Relaxed point defects in PtPAs (P213)

Each is one defect in a periodic cell, named by the atoms that it adds and removes. Nearby atoms may have rearranged, and its site needn't be the most stable one. Unless it was free, the lattice is the bulk crystal's, which may come from another functional.

One interstitial As atom (As17P16Pt16, charge +3), relaxed in r2SCAN:
49
Lattice="5.8663 -5.8663 -5.8663 5.8663 5.8663 -5.8663 5.8663 -5.8663 5.8663" pbc="T T T"
As 12.441 -0.725 -9.461
Pt 8.876 0.056 -8.865
As 9.501 -2.252 -8.21
P 12.366 -2.23 -6.575
As 8.176 0.697 -6.55
P 6.548 3.574 -6.54
Pt 8.878 -2.817 -5.889
Pt 14.535 -2.831 -5.854
Pt 11.705 -0.049 -5.916
As 6.589 -3.677 -5.247
As 11.114 -3.598 -5.217
P 9.516 -0.633 -5.223
As 5.21 2.237 -5.206
As 12.424 -6.512 -3.639
P 13.895 -3.519 -3.564
As 6.568 -0.662 -3.618
P 8.16 2.268 -3.612
P 8.248 -3.638 -3.512
Pt 8.884 -5.844 -2.992
Pt 8.873 0.073 -3.016
Pt 11.748 -2.97 -2.871
Pt 5.927 2.866 -2.908
Pt 5.97 -2.973 -2.81
As 9.492 -8.145 -2.261
P 11.082 -5.192 -2.28
As 3.6 -2.238 -2.259
P 5.234 0.663 -2.297
P 5.268 -5.223 -2.222
As 9.51 -2.185 -2.24
P 12.527 -7.924 -0.892
As 2.432 0.618 -0.756
As 8.158 -5.211 -0.678
As 8.114 0.681 -0.722
P 6.543 -2.257 -0.644
Pt 11.712 -5.905 -0.075
Pt 5.838 -0.054 -0.081
Pt 11.752 -0.122 -0.084
Pt 2.905 -2.872 0.045
Pt 8.764 -2.899 0.022
P 9.496 -6.551 0.623
P 9.458 -0.733 0.583
As 5.21 -3.612 0.662
P 3.641 -0.698 0.676
As 10.198 -10.034 1.258
As 6.546 -6.523 2.25
P 8.153 -3.62 2.216
Pt 8.891 -5.824 2.82
Pt 5.954 -2.98 2.943
P 5.23 -5.178 3.586

One interstitial As atom (As17P16Pt16, charge +5), loosely relaxed in r2SCAN:
49
Lattice="5.8663 -5.8663 -5.8663 5.8663 5.8663 -5.8663 5.8663 -5.8663 5.8663" pbc="T T T"
As 9.444 -2.241 -8.196
P 11.081 0.646 -8.196
P 12.432 -2.231 -6.594
As 8.135 0.745 -6.64
As 14.062 -5.145 -6.442
Pt 11.726 -0.046 -5.986
Pt 8.726 -2.858 -5.848
P 9.536 -0.581 -5.293
As 11.068 -3.553 -5.243
As 7.212 -1.301 -4.596
As 6.55 -6.551 -3.673
As 12.411 -6.538 -3.618
P 8.184 -3.668 -3.566
P 14.017 -3.59 -3.641
P 8.133 2.277 -3.634
Pt 8.861 -5.835 -3.031
Pt 14.734 -5.803 -3.045
Pt 8.882 0.059 -2.984
Pt 5.923 -3.046 -2.917
Pt 11.804 -2.981 -2.939
Pt 5.925 2.898 -2.926
P 11.062 -5.161 -2.368
As 6.556 -0.673 -2.354
As 9.465 -8.129 -2.312
As 3.596 -2.256 -2.306
As 9.531 -2.27 -2.284
P 5.003 0.877 -2.231
P 12.296 -8.207 -0.839
As 8.158 -5.199 -0.718
P 12.412 -2.255 -0.725
As 2.247 0.671 -0.706
P 6.594 -2.31 -0.551
Pt 11.667 -5.89 -0.227
Pt 11.683 -0.068 -0.108
Pt 8.769 -8.708 0.02
Pt 2.883 -2.858 0.014
Pt 8.785 -2.891 0.027
Pt 5.79 -0.008 -0.009
As 11.033 -9.518 0.605
P 9.486 -6.519 0.618
As 5.138 -3.65 0.622
As 11.086 -3.615 0.598
P 3.587 -0.665 0.64
P 9.51 -0.709 0.642
As 6.556 -6.553 2.197
P 8.127 -3.615 2.211
Pt 8.837 -5.801 2.834
Pt 5.904 -3.022 2.883
P 5.233 -5.223 3.537

One interstitial As atom (As17P16Pt16, charge -1), loosely relaxed in r2SCAN:
49
Lattice="5.8663 -5.8663 -5.8663 5.8663 5.8663 -5.8663 5.8663 -5.8663 5.8663" pbc="T T T"
Pt 11.795 -2.971 -8.74
As 9.495 -2.218 -8.206
P 12.382 -2.223 -6.568
As 13.96 -5.206 -6.525
As 8.139 0.686 -6.528
P 6.551 3.594 -6.482
Pt 8.662 -2.735 -5.998
Pt 11.679 -0.046 -5.941
Pt 14.548 -2.888 -5.808
Pt 8.725 2.983 -5.766
P 15.314 -6.544 -5.178
As 11.051 -3.596 -5.193
P 9.465 -0.664 -5.227
As 5.206 2.242 -5.161
P 7.311 -3.696 -4.282
As 12.421 -6.569 -3.61
As 6.582 -6.525 -3.604
P 14.024 -3.584 -3.591
As 6.494 -0.646 -3.559
P 8.114 2.228 -3.589
As 9.274 -3.785 -3.46
Pt 14.723 -5.788 -3
Pt 8.816 0.058 -3.003
Pt 8.971 -6.034 -2.872
Pt 11.913 -2.97 -2.845
Pt 5.762 -2.877 -2.836
P 5.201 -5.168 -2.279
P 11.06 0.66 -2.289
As 9.466 -8.273 -2.224
P 11.184 -5.259 -2.189
As 3.513 -2.215 -2.206
P 5.164 0.695 -2.235
As 9.669 -2.034 -2.005
P 12.287 -8.117 -0.706
As 8.141 -5.219 -0.674
P 6.525 -2.245 -0.674
As 2.238 0.679 -0.7
Pt 11.652 -0.091 -0.083
Pt 11.684 -5.94 -0.01
Pt 5.789 -0.059 -0.033
Pt 8.738 -2.899 0.099
As 10.934 -9.509 0.633
P 9.441 -6.548 0.684
As 5.199 -3.608 0.655
P 3.581 -0.705 0.681
As 6.537 -6.525 2.246
P 8.131 -3.597 2.27
Pt 8.826 -5.806 2.879
Pt 5.905 -3.024 2.972

One interstitial As atom (As17P16Pt16, charge +2, atomic moments summing to 0.7 μB), loosely relaxed in r2SCAN:
49
Lattice="5.8663 -5.8663 -5.8663 5.8663 5.8663 -5.8663 5.8663 -5.8663 5.8663" pbc="T T T"
As 12.369 -0.721 -9.521
As 9.496 -2.224 -8.259
P 11.016 0.646 -8.179
P 12.369 -2.273 -6.594
As 8.115 0.686 -6.603
Pt 8.789 -2.801 -6.01
Pt 11.643 -0.073 -5.972
Pt 14.584 -2.875 -5.884
Pt 8.735 2.992 -5.864
As 11.028 -3.587 -5.253
P 9.437 -0.664 -5.276
As 7.663 -4.101 -4.418
As 12.38 -6.535 -3.661
P 13.974 -3.613 -3.683
As 12.391 -0.68 -3.671
P 8.114 2.263 -3.67
As 6.526 -0.679 -3.647
Pt 14.688 -5.793 -3.064
Pt 8.828 0.089 -3.064
Pt 8.869 -5.899 -2.981
Pt 11.791 -2.995 -2.94
Pt 5.907 2.861 -2.946
Pt 5.839 -2.969 -2.839
As 9.464 -8.17 -2.317
P 11.076 -5.213 -2.308
P 8.121 -3.58 -2.313
As 3.541 -2.268 -2.331
P 5.198 0.667 -2.331
As 9.685 -2.016 -2.151
P 12.379 -8.108 -0.755
As 2.267 0.642 -0.849
P 12.395 -2.275 -0.716
As 8.097 0.694 -0.737
As 8.09 -5.27 -0.595
P 6.457 -2.213 -0.608
Pt 11.676 -5.932 -0.106
Pt 11.648 -0.078 -0.139
Pt 5.783 -0.028 -0.102
Pt 8.754 -2.85 0.099
As 11.007 -9.476 0.598
P 9.521 -6.603 0.637
As 5.156 -3.63 0.638
As 11.071 -3.62 0.626
P 3.576 -0.671 0.578
P 9.446 -0.634 0.615
P 8.129 -3.604 2.239
Pt 8.858 -5.834 2.774
Pt 5.908 -2.986 2.925
P 5.202 -5.176 3.526

One interstitial As atom (As17P16Pt16, charge +4, atomic moments summing to 0.7 μB), relaxed in r2SCAN:
49
Lattice="5.8663 -5.8663 -5.8663 5.8663 5.8663 -5.8663 5.8663 -5.8663 5.8663" pbc="T T T"
As 9.446 -2.237 -8.191
P 11.079 0.639 -8.194
P 12.429 -2.23 -6.595
As 8.145 0.731 -6.637
As 14.07 -5.141 -6.459
Pt 11.724 -0.047 -5.989
Pt 8.749 -2.873 -5.858
P 9.54 -0.602 -5.283
As 11.075 -3.555 -5.242
As 7.182 -1.298 -4.588
As 6.55 -6.549 -3.673
As 12.407 -6.537 -3.622
P 8.176 -3.667 -3.582
P 14.018 -3.587 -3.643
P 8.133 2.275 -3.635
Pt 8.86 -5.832 -3.035
Pt 14.728 -5.801 -3.046
Pt 8.893 0.071 -2.977
Pt 5.917 -3.06 -2.898
Pt 11.802 -2.981 -2.939
Pt 5.922 2.907 -2.928
P 11.054 -5.166 -2.368
As 6.55 -0.654 -2.353
As 9.464 -8.126 -2.315
As 3.595 -2.259 -2.301
As 9.522 -2.272 -2.287
P 4.995 0.891 -2.217
P 12.301 -8.194 -0.84
As 8.164 -5.197 -0.716
P 12.407 -2.261 -0.722
As 2.252 0.673 -0.708
P 6.584 -2.33 -0.578
Pt 11.66 -5.89 -0.219
Pt 11.685 -0.065 -0.11
Pt 8.77 -8.706 0.018
Pt 2.886 -2.864 0.014
Pt 8.786 -2.89 0.026
Pt 5.789 -0.012 -0.013
As 11.042 -9.509 0.604
P 9.493 -6.518 0.626
As 5.145 -3.653 0.629
As 11.091 -3.619 0.609
P 3.584 -0.667 0.638
P 9.507 -0.701 0.641
As 6.557 -6.554 2.194
P 8.132 -3.609 2.211
Pt 8.834 -5.8 2.836
Pt 5.906 -3.02 2.882
P 5.239 -5.219 3.535

One interstitial P atom (As16P17Pt16, charge +1), loosely relaxed in r2SCAN:
49
Lattice="5.8663 -5.8663 -5.8663 5.8663 5.8663 -5.8663 5.8663 -5.8663 5.8663" pbc="T T T"
Pt 8.851 0.061 -8.849
Pt 11.777 -2.979 -8.725
As 9.466 -2.244 -8.16
P 11.044 0.683 -8.123
P 12.385 -2.21 -6.561
As 13.972 -5.187 -6.532
As 8.128 0.678 -6.53
P 6.537 3.599 -6.49
Pt 8.748 -2.838 -5.881
Pt 11.673 -0.043 -5.924
Pt 14.553 -2.859 -5.82
Pt 8.722 2.985 -5.78
P 15.31 -6.531 -5.182
As 11.136 -3.62 -5.201
P 9.459 -0.652 -5.212
As 5.195 2.244 -5.169
P 7.311 -3.886 -4.121
As 12.428 -6.574 -3.617
As 6.55 -6.527 -3.603
P 9.233 -3.67 -3.555
P 14.02 -3.591 -3.592
As 6.504 -0.66 -3.572
P 8.104 2.255 -3.594
Pt 8.983 -5.916 -2.958
Pt 8.821 0.074 -2.992
Pt 11.885 -2.974 -2.837
Pt 5.756 -2.913 -2.835
As 9.46 -8.192 -2.253
P 5.179 0.677 -2.258
P 11.058 0.671 -2.281
P 11.189 -5.253 -2.216
As 3.509 -2.207 -2.222
As 9.638 -2.063 -2.064
P 12.326 -8.143 -0.661
As 8.137 -5.186 -0.686
P 6.515 -2.262 -0.677
As 2.247 0.664 -0.696
Pt 5.807 -0.073 -0.056
Pt 11.65 -0.085 -0.075
Pt 11.686 -5.942 -0.02
Pt 8.739 -2.881 0.079
As 10.92 -9.491 0.63
P 9.438 -6.524 0.67
As 5.192 -3.605 0.666
P 3.604 -0.706 0.654
As 6.538 -6.522 2.259
P 8.119 -3.596 2.267
Pt 8.826 -5.79 2.872
Pt 5.907 -2.999 2.982

One interstitial P atom (As16P17Pt16, charge +3), loosely relaxed in r2SCAN:
49
Lattice="5.8663 -5.8663 -5.8663 5.8663 5.8663 -5.8663 5.8663 -5.8663 5.8663" pbc="T T T"
As 12.436 -0.724 -9.455
Pt 8.878 0.062 -8.869
As 9.497 -2.248 -8.206
P 12.362 -2.233 -6.571
As 8.164 0.693 -6.552
P 6.546 3.589 -6.54
Pt 8.854 -2.826 -5.877
Pt 14.544 -2.831 -5.857
Pt 11.699 -0.047 -5.918
P 6.677 -3.737 -5.245
As 11.109 -3.601 -5.21
P 9.507 -0.634 -5.223
As 5.211 2.239 -5.212
As 12.424 -6.517 -3.633
P 13.908 -3.537 -3.573
As 6.566 -0.664 -3.619
P 8.158 2.266 -3.612
P 8.209 -3.65 -3.544
Pt 8.876 -5.844 -2.993
Pt 8.867 0.07 -3.012
Pt 11.751 -2.967 -2.872
Pt 5.923 2.864 -2.909
Pt 5.969 -2.972 -2.83
As 9.488 -8.141 -2.264
P 11.081 -5.195 -2.279
As 3.593 -2.242 -2.264
As 9.501 -2.195 -2.254
P 5.232 0.662 -2.3
P 5.259 -5.217 -2.228
P 12.47 -8.01 -0.81
As 2.435 0.621 -0.756
As 8.151 -5.202 -0.681
P 6.544 -2.255 -0.654
As 8.116 0.685 -0.718
Pt 11.703 -5.924 -0.069
Pt 5.834 -0.055 -0.081
Pt 11.76 -0.081 -0.07
Pt 2.9 -2.869 0.047
Pt 8.766 -2.889 0.016
P 9.485 -6.544 0.624
P 9.459 -0.716 0.595
As 5.212 -3.608 0.662
P 3.639 -0.699 0.679
As 10.296 -9.965 1.215
As 6.542 -6.524 2.249
P 8.151 -3.612 2.218
Pt 8.885 -5.821 2.82
Pt 5.95 -2.982 2.956
P 5.226 -5.177 3.586

One interstitial P atom (As16P17Pt16, charge -1), loosely relaxed in r2SCAN:
49
Lattice="5.8663 -5.8663 -5.8663 5.8663 5.8663 -5.8663 5.8663 -5.8663 5.8663" pbc="T T T"
Pt 11.797 -2.972 -8.733
As 9.499 -2.214 -8.215
As 8.097 -5.17 -6.561
P 12.372 -2.242 -6.543
As 8.143 0.694 -6.533
P 6.553 3.603 -6.482
Pt 8.662 -2.707 -6.006
Pt 11.682 -0.047 -5.935
Pt 14.559 -2.89 -5.811
Pt 8.732 2.987 -5.768
P 9.468 -0.655 -5.23
As 5.21 2.251 -5.163
As 10.974 -3.593 -5.142
P 7.39 -3.656 -4.264
As 12.42 -6.564 -3.61
As 6.588 -6.525 -3.597
P 14.013 -3.583 -3.594
As 6.492 -0.648 -3.562
P 8.12 2.225 -3.585
P 9.233 -3.858 -3.466
Pt 14.728 -5.787 -3.007
Pt 8.82 0.039 -3.003
Pt 8.983 -5.997 -2.861
Pt 11.894 -2.96 -2.836
Pt 5.777 -2.887 -2.839
P 5.209 -5.173 -2.277
P 11.056 0.653 -2.283
As 9.464 -8.262 -2.226
P 11.188 -5.241 -2.193
As 3.52 -2.218 -2.213
P 5.166 0.695 -2.231
As 9.618 -2.143 -2.093
P 12.288 -8.108 -0.714
As 8.141 -5.216 -0.661
P 6.525 -2.24 -0.672
As 8.092 0.663 -0.662
Pt 11.654 -0.086 -0.076
Pt 11.685 -5.929 -0.015
Pt 5.783 -0.05 -0.027
Pt 8.745 -2.893 0.086
As 10.95 -9.504 0.64
P 9.446 -6.549 0.684
As 5.202 -3.606 0.655
P 3.579 -0.693 0.68
P 9.447 -0.673 0.673
As 6.54 -6.527 2.254
P 8.134 -3.592 2.264
Pt 8.831 -5.803 2.882
Pt 5.899 -3.02 2.971

One interstitial P atom (As16P17Pt16, charge -3), loosely relaxed in r2SCAN:
49
Lattice="5.8663 -5.8663 -5.8663 5.8663 5.8663 -5.8663 5.8663 -5.8663 5.8663" pbc="T T T"
As 12.42 -0.733 -9.493
Pt 11.753 -2.988 -8.732
As 9.466 -2.226 -8.12
As 13.952 -5.138 -6.521
P 12.35 -2.202 -6.537
As 8.12 0.692 -6.524
Pt 11.685 0.03 -5.929
P 7.405 -4.32 -5.76
Pt 8.86 -2.591 -5.765
Pt 8.738 2.894 -5.751
As 11.047 -3.562 -5.188
P 9.525 -0.501 -5.154
P 15.184 -6.539 -5.148
P 8.103 -3.635 -3.679
As 12.416 -6.53 -3.612
P 13.976 -3.565 -3.602
As 6.546 -0.657 -3.611
P 8.124 2.293 -3.549
Pt 8.865 -5.769 -2.956
Pt 14.69 -5.766 -2.959
Pt 8.848 0.115 -2.961
Pt 11.779 -8.848 -2.871
Pt 5.914 -2.975 -2.888
Pt 11.778 -2.954 -2.863
P 5.229 -5.205 -2.298
P 11.086 -5.174 -2.272
As 3.639 -2.306 -2.272
P 5.205 0.675 -2.278
As 9.461 -8.074 -2.224
As 9.452 -2.222 -2.243
As 2.281 -0.238 -0.854
P 12.376 -8.139 -0.672
As 8.133 -5.148 -0.69
P 6.534 -2.22 -0.69
P 12.386 -2.204 -0.659
Pt 11.686 -5.888 -0.072
Pt 5.82 -0.016 -0.067
Pt 11.439 -0.1 -0.002
Pt 8.676 -8.671 0.054
Pt 8.726 -2.857 0.073
P 9.481 -6.495 0.602
As 10.92 -9.425 0.711
As 5.229 -3.556 0.665
As 11.037 -3.593 0.675
P 3.754 -0.82 0.816
As 6.53 -6.514 2.225
P 8.145 -3.603 2.296
Pt 8.916 -5.813 2.792
P 5.189 -5.187 3.6

One interstitial P atom (As16P17Pt16, charge +2, atomic moments summing to 0.7 μB), loosely relaxed in r2SCAN:
49
Lattice="5.8663 -5.8663 -5.8663 5.8663 5.8663 -5.8663 5.8663 -5.8663 5.8663" pbc="T T T"
As 12.371 -0.694 -9.472
Pt 11.766 -2.993 -8.725
As 9.453 -2.245 -8.161
P 11.027 0.669 -8.114
P 12.397 -2.197 -6.568
As 13.973 -5.178 -6.535
As 8.119 0.681 -6.529
P 6.524 3.6 -6.495
Pt 8.756 -2.847 -5.875
Pt 11.67 -0.043 -5.921
Pt 14.561 -2.85 -5.821
Pt 8.719 2.987 -5.794
P 15.305 -6.52 -5.182
As 11.148 -3.637 -5.245
P 9.458 -0.646 -5.209
As 5.186 2.238 -5.171
P 7.354 -4.036 -4.033
As 12.408 -6.564 -3.617
P 9.358 -3.615 -3.585
P 14.017 -3.588 -3.598
As 6.519 -0.681 -3.574
P 8.101 2.263 -3.603
Pt 8.915 -5.875 -2.974
Pt 14.701 -5.801 -2.979
Pt 8.827 0.088 -2.991
Pt 11.863 -2.971 -2.843
Pt 5.797 -2.948 -2.821
As 9.453 -8.16 -2.261
P 5.183 0.661 -2.269
P 11.166 -5.244 -2.211
As 3.532 -2.215 -2.233
As 9.618 -2.032 -2.042
P 12.345 -8.132 -0.668
As 8.129 -5.179 -0.675
P 6.51 -2.269 -0.659
As 2.244 0.669 -0.7
Pt 5.806 -0.082 -0.062
Pt 11.648 -0.079 -0.079
Pt 11.682 -5.942 -0.022
Pt 8.735 -2.877 0.087
As 10.963 -9.476 0.635
P 3.591 -0.704 0.641
P 9.441 -6.521 0.67
As 5.181 -3.608 0.675
As 6.538 -6.516 2.261
P 8.112 -3.6 2.273
Pt 8.832 -5.793 2.871
Pt 5.902 -2.986 2.983
P 5.195 -5.182 3.587

One interstitial P atom (As16P17Pt16, charge -2, atomic moments summing to 0.7 μB), loosely relaxed in r2SCAN:
49
Lattice="5.8663 -5.8663 -5.8663 5.8663 5.8663 -5.8663 5.8663 -5.8663 5.8663" pbc="T T T"
As 12.395 -0.711 -9.457
Pt 11.759 -2.982 -8.736
As 9.469 -2.227 -8.125
As 13.959 -5.133 -6.533
P 12.347 -2.212 -6.527
As 8.12 0.693 -6.532
P 6.521 3.649 -6.518
Pt 11.687 0.022 -5.924
P 7.404 -4.316 -5.759
Pt 8.856 -2.589 -5.769
Pt 8.746 2.901 -5.761
P 15.198 -6.531 -5.165
As 11.043 -3.568 -5.183
P 9.523 -0.503 -5.16
P 8.1 -3.638 -3.684
As 12.402 -6.522 -3.599
P 13.976 -3.571 -3.608
As 6.547 -0.657 -3.613
P 8.126 2.289 -3.559
Pt 8.865 -5.783 -2.973
Pt 14.692 -5.777 -2.973
Pt 8.847 0.108 -2.966
Pt 11.777 -8.844 -2.863
Pt 5.918 -2.97 -2.876
Pt 11.781 -2.95 -2.86
P 5.214 -5.192 -2.28
P 11.079 -5.167 -2.267
As 3.633 -2.314 -2.281
As 9.449 -2.227 -2.253
P 5.211 0.677 -2.282
P 11.05 0.68 -2.26
As 9.458 -8.085 -2.234
As 2.293 -0.227 -0.862
P 12.369 -8.147 -0.66
As 8.133 -5.144 -0.698
P 6.542 -2.226 -0.675
Pt 11.683 -5.891 -0.072
Pt 5.83 -0.02 -0.062
Pt 8.677 -8.665 0.049
Pt 11.462 -0.107 0.008
Pt 8.731 -2.846 0.069
P 9.478 -6.489 0.594
As 10.91 -9.422 0.726
As 5.232 -3.56 0.674
As 11.038 -3.597 0.68
P 3.755 -0.81 0.799
As 6.53 -6.511 2.236
P 8.144 -3.603 2.294
Pt 8.916 -5.821 2.785

Pt in place of one P atom (As16P15Pt17, charge -3), loosely relaxed in r2SCAN:
48
Lattice="5.8663 -5.8663 -5.8663 5.8663 5.8663 -5.8663 5.8663 -5.8663 5.8663" pbc="T T T"
As 9.491 -2.237 -8.214
P 12.389 -2.271 -6.551
As 8.13 0.674 -6.557
As 8.101 -5.161 -6.49
Pt 8.727 -2.79 -5.98
Pt 11.675 -0.054 -5.951
Pt 14.602 -2.913 -5.812
Pt 8.711 2.993 -5.808
P 9.457 -6.545 -5.178
As 5.216 -3.614 -5.194
As 11.018 -3.588 -5.233
P 9.457 -0.673 -5.247
Pt 8.019 -3.8 -3.7
As 12.398 -6.558 -3.61
As 6.609 -6.458 -3.611
P 13.988 -3.588 -3.606
As 6.508 -0.687 -3.605
As 12.379 -0.691 -3.622
P 8.121 2.226 -3.61
Pt 14.715 -5.808 -3.027
Pt 8.828 0.015 -3.016
Pt 8.979 -6.02 -2.912
Pt 11.776 -3.021 -2.884
Pt 5.931 2.9 -2.912
Pt 5.748 -2.915 -2.85
As 9.356 -2.385 -2.354
P 5.188 -5.167 -2.284
P 11.079 -5.224 -2.264
P 11.034 0.622 -2.296
P 5.178 0.677 -2.28
As 9.481 -8.257 -2.241
As 3.501 -2.232 -2.248
P 12.372 -8.132 -0.686
As 8.164 -5.226 -0.697
P 6.49 -2.266 -0.679
P 12.358 -2.281 -0.676
As 8.125 0.646 -0.689
Pt 11.682 -5.934 -0.065
Pt 5.796 -0.06 -0.063
Pt 11.663 -0.076 -0.077
Pt 8.743 -2.902 0.051
P 9.445 -0.69 0.635
P 9.454 -6.563 0.674
As 5.185 -3.609 0.663
As 11.061 -3.619 0.651
P 8.136 -3.596 2.261
Pt 8.817 -5.809 2.879
Pt 5.912 -3.031 2.983

As in place of one Pt atom (As17P16Pt15, charge +1), loosely relaxed in r2SCAN:
48
Lattice="5.8663 -5.8663 -5.8663 5.8663 5.8663 -5.8663 5.8663 -5.8663 5.8663" pbc="T T T"
As 12.427 -0.71 -9.404
Pt 8.855 0.062 -8.852
As 9.47 -2.26 -8.125
As 8.213 -5.156 -6.569
P 6.565 3.534 -6.566
As 14.001 -5.186 -6.544
P 6.534 -2.282 -6.533
P 12.392 -2.259 -6.531
As 8.146 0.671 -6.534
Pt 11.683 -0.059 -5.931
Pt 8.766 -2.869 -5.803
As 11.071 -3.616 -5.205
P 9.468 -0.666 -5.209
As 12.402 -6.539 -3.613
P 8.144 -3.601 -3.602
P 14.003 -3.598 -3.6
As 6.535 -0.671 -3.609
As 12.401 -0.679 -3.613
P 8.14 2.263 -3.599
Pt 8.856 -5.811 -2.985
Pt 8.843 0.056 -3.004
Pt 5.922 -2.982 -2.882
Pt 11.781 -3.005 -2.892
Pt 5.911 2.87 -2.869
As 9.469 -8.122 -2.267
P 5.22 -5.21 -2.278
P 11.071 -5.209 -2.279
As 3.609 -2.261 -2.268
As 9.463 -2.262 -2.267
P 5.209 0.66 -2.27
As 8.13 -5.191 -0.677
P 6.526 -2.262 -0.673
Pt 11.685 -5.926 -0.063
Pt 5.822 -0.062 -0.064
As 11.671 -0.073 -0.07
Pt 8.731 -2.88 0.046
Pt 8.744 -8.727 0.051
Pt 2.89 -2.875 0.056
As 11.033 -9.432 0.693
P 9.457 -6.522 0.653
As 5.206 -3.615 0.653
As 11.058 -3.6 0.671
P 3.6 -0.654 0.652
P 9.36 -0.695 0.687
P 8.14 -3.599 2.264
Pt 8.86 -5.815 2.867
Pt 5.922 -2.988 2.97
P 5.187 -5.175 3.496

As in place of one Pt atom (As17P16Pt15, charge -1), loosely relaxed in r2SCAN:
48
Lattice="5.8663 -5.8663 -5.8663 5.8663 5.8663 -5.8663 5.8663 -5.8663 5.8663" pbc="T T T"
As 12.423 -0.723 -9.415
As 9.47 -2.257 -8.127
P 11.084 0.641 -8.147
P 6.611 3.544 -6.584
As 14 -5.185 -6.536
P 12.373 -2.263 -6.532
As 8.142 0.665 -6.527
Pt 11.682 -0.058 -5.929
Pt 8.763 -2.874 -5.811
P 15.219 -6.546 -5.159
As 11.064 -3.613 -5.201
P 9.468 -0.665 -5.207
As 5.209 2.273 -5.207
As 12.395 -6.528 -3.607
P 8.142 -3.606 -3.606
P 14.001 -3.589 -3.597
As 6.536 -0.69 -3.608
P 8.143 2.265 -3.6
Pt 8.858 -5.813 -2.981
Pt 14.691 -5.809 -2.972
Pt 3.02 0.059 -3.006
Pt 8.845 0.06 -3.013
Pt 5.91 -2.989 -2.886
Pt 11.792 -3.003 -2.89
Pt 5.913 2.859 -2.867
As 9.469 -8.118 -2.265
P 11.074 -5.194 -2.276
As 3.616 -2.261 -2.265
As 9.466 -2.257 -2.261
P 5.215 0.648 -2.275
P 12.384 -8.154 -0.657
As 8.132 -5.194 -0.678
P 6.534 -2.262 -0.68
As 2.339 0.693 -0.722
Pt 11.685 -5.921 -0.061
Pt 5.819 -0.062 -0.064
As 11.665 -0.077 -0.076
Pt 8.733 -8.706 0.048
Pt 2.908 -2.898 0.061
Pt 8.73 -2.877 0.058
P 9.46 -6.521 0.647
P 3.601 -0.659 0.644
As 10.99 -9.453 0.702
As 5.225 -3.611 0.655
As 6.537 -6.525 2.261
P 8.148 -3.599 2.27
Pt 5.927 -2.975 2.965
P 5.183 -5.159 3.493

Pt in place of one As atom (As35P36Pt37, charge +1), relaxed in r2SCAN:
108
Lattice="0 -5.8663 -11.7326 -11.7326 0 5.8663 -5.8663 11.7326 0" pbc="T T T"
P -3.6 -3.598 -9.464
As -5.2 -0.663 -9.473
P -3.604 2.273 -9.456
As -5.199 5.21 -9.469
Pt -2.882 0.057 -8.858
Pt -8.748 5.919 -8.861
Pt -5.815 -2.988 -8.756
Pt -5.816 2.885 -8.744
P -6.525 -5.209 -8.146
As -8.127 -2.263 -8.14
As -2.267 -2.263 -8.139
P -6.53 0.663 -8.138
As -8.135 3.604 -8.136
P -6.531 6.532 -8.133
As -9.464 -5.192 -6.53
P -11.067 -2.272 -6.525
P -5.194 -2.266 -6.55
As -9.473 0.669 -6.543
As -3.599 0.676 -6.539
P -11.074 3.59 -6.531
P -5.207 3.59 -6.527
As -9.466 6.535 -6.543
Pt -11.795 -0.054 -5.922
Pt -5.915 -0.051 -5.929
Pt -11.783 5.808 -5.93
Pt -5.929 5.804 -5.92
Pt -8.843 -2.87 -5.798
Pt -2.986 -2.878 -5.825
Pt -14.727 2.991 -5.808
Pt -8.855 2.978 -5.815
Pt -2.988 2.986 -5.806
As -12.395 -3.599 -5.191
As -6.503 -3.611 -5.222
P -14.012 -0.665 -5.209
P -2.279 -0.661 -5.211
P -8.134 -0.647 -5.214
As -12.41 2.264 -5.199
As -6.533 2.261 -5.196
P -14.007 5.206 -5.202
P -8.146 5.197 -5.213
As -6.542 8.125 -5.194
P -9.447 -3.579 -3.573
As -5.187 -0.671 -3.621
As -11.08 -0.641 -3.613
P -9.479 2.305 -3.596
P -3.595 2.267 -3.588
As -11.063 5.197 -3.614
As -5.203 5.194 -3.605
P -9.425 8.134 -3.613
Pt -8.783 0.122 -3.025
Pt -2.879 0.055 -2.989
Pt -14.608 5.934 -2.977
Pt -8.745 5.92 -2.988
Pt -11.67 -2.976 -2.868
Pt -11.685 2.881 -2.878
Pt -5.807 2.874 -2.877
Pt -11.602 8.71 -2.925
Pt -5.814 8.745 -2.874
Pt -8.168 -2.305 -2.297
P -6.538 0.642 -2.287
P -12.407 0.666 -2.264
As -14 3.603 -2.262
As -8.121 3.607 -2.258
P -12.376 6.519 -2.263
P -6.527 6.521 -2.265
As -8.127 9.477 -2.26
As -9.479 0.68 -0.666
As -3.607 0.668 -0.669
P -11.074 3.591 -0.657
P -5.202 3.591 -0.661
As -9.467 6.532 -0.663
As -3.604 6.54 -0.662
P -11.093 9.441 -0.674
P -5.212 9.465 -0.656
P -11.078 -2.263 -0.643
As -15.342 6.522 -0.637
Pt -5.936 -0.071 -0.067
Pt -11.787 5.804 -0.05
Pt -5.923 5.81 -0.051
Pt -11.795 -0.046 -0.048
Pt -5.92 11.684 -0.05
Pt -8.856 2.989 0.056
Pt -2.984 2.985 0.055
Pt -14.758 8.819 0.135
Pt -8.859 8.85 0.056
P -8.158 -0.673 0.655
As -12.407 2.266 0.674
As -6.541 2.256 0.663
P -14.004 5.191 0.671
P -8.141 5.2 0.664
As -12.41 8.116 0.679
As -6.542 8.13 0.672
P -8.143 11.067 0.657
As -11.07 -0.659 2.263
P -9.462 2.269 2.275
As -11.062 5.197 2.262
P -15.331 8.125 2.316
P -9.466 8.134 2.276
As -11.066 11.06 2.251
Pt -8.747 0.057 2.883
Pt -14.616 5.911 2.887
Pt -8.748 5.919 2.879
Pt -11.675 2.876 2.99
Pt -11.677 8.742 2.988
P -12.397 0.661 3.603
As -13.992 3.598 3.603
P -12.396 6.519 3.597
As -13.99 9.476 3.605
